Relaxed point defects in Sm2PbZrO7 (P4122)

Each is one defect in a periodic cell, named by the atoms that it adds and removes. Nearby atoms may have rearranged, and its site needn't be the most stable one. Unless it was free, the lattice is the bulk crystal's, which may come from another functional.

One O vacancy (O55Pb8Sm16Zr8), relaxed in r2SCAN:
87
Lattice="-7.5737 -7.5737 0 7.5737 -7.5737 0 0 22.721 10.7093" pbc="T T T"
Sm 0.007 -9.52 -0.001
Sm 3.81 -9.435 0.018
Zr 3.814 -5.759 0.037
Sm -0.009 -1.956 0.013
Pb -0.028 -13.313 0.055
O -5.639 -5.692 0.933
O 1.946 -5.749 0.977
O 1.925 -9.494 1.348
O -0.207 -7.411 1.292
O -3.494 -7.33 1.277
O 4.164 -4.179 1.342
O 1.939 -1.939 1.307
O -0.242 -11.645 1.391
O 4.176 -7.333 1.371
O -3.489 -4.188 1.377
O -0.224 -4.099 1.362
O -0.109 0.174 1.519
O -1.885 -2.024 1.559
O 5.681 -1.979 1.763
Zr -1.89 -3.834 2.637
Sm 2.129 0.021 2.553
Pb -1.847 -7.602 2.666
Sm 1.86 -3.797 2.682
Sm -5.617 -0.003 2.695
Zr -1.9 3.714 2.714
Sm 1.864 3.772 2.664
Pb -1.809 -0.199 2.863
O 5.61 1.901 3.628
O -1.771 1.86 3.745
O -0.211 -3.652 3.941
O 4.08 -0.281 4.028
O -5.661 1.912 4.016
O 1.866 1.866 4.016
O -3.485 4.088 4.016
O -0.281 4.08 4.004
O 4.245 4.245 4.016
O -0.162 7.412 4.016
O -3.652 -0.211 4.091
O 1.86 -1.771 4.287
O 1.901 5.61 4.404
Pb -0.199 -1.809 5.169
Sm -3.797 1.86 5.349
Zr -3.86 5.673 5.318
Sm -0.003 9.53 5.337
Sm 3.772 1.864 5.368
Pb -0.028 5.726 5.366
Zr 3.739 5.684 5.395
Sm 0.021 2.129 5.479
O -1.979 5.681 6.269
O 0.174 -0.109 6.513
O 5.549 5.688 6.473
O -4.072 7.332 6.641
O -1.939 1.939 6.725
O 3.386 4.084 6.655
O -4.179 4.164 6.69
O 3.475 7.35 6.67
O 0.163 7.366 6.74
O -1.921 9.499 6.684
O 0.241 11.749 6.661
O 0.244 4.08 6.755
O 1.881 1.935 7.099
O 1.825 9.52 7.055
Pb -5.74 7.545 7.977
Sm -1.946 7.581 8.033
Sm 5.618 7.565 8.019
Sm -1.862 11.383 8.014
Zr 1.815 11.387 7.994
Sm 5.591 11.377 8.049
Pb 1.858 7.594 8.058
Zr -5.661 11.36 8.081
O -5.64 13.22 8.992
O 1.829 13.223 8.997
O 3.426 11.038 9.343
O 0.226 11.054 9.333
O 5.656 13.253 9.345
O 0.159 15.346 9.303
O 0.199 7.732 9.439
O -4.109 11 9.398
O -1.894 13.23 9.396
O -4.04 15.41 9.38
O 3.481 15.373 9.408
O 0.263 18.681 9.362
O -1.924 9.403 9.744
O -1.928 17.081 9.749
Sm -3.77 13.165 10.693
Pb 0.02 17.006 10.684
Zr -3.787 17.06 10.66
